Relaxed surfaces of BTiIn (P-6m2)

Miller indices refer to the conventional cell with roughly a = 3.1 Å, c = 10.6 Å. A slab's termination, or an adsorbate's site, needn't be the most stable one. Unless it was free, the lattice is the bulk crystal's, which may come from another functional.

A (0001) slab (2 B, 2 In and 2 Ti atoms), relaxed in PBEsol:
6
Lattice="3.0915 0 0 -1.5458 2.6773 0 0 0 22.4259" pbc="T T F"
In 0 1.785 7.323
Ti 0 0 9.7
B 1.546 0.892 11.213
B 0 1.785 11.213
Ti 0 0 12.725
In 0 1.785 15.103
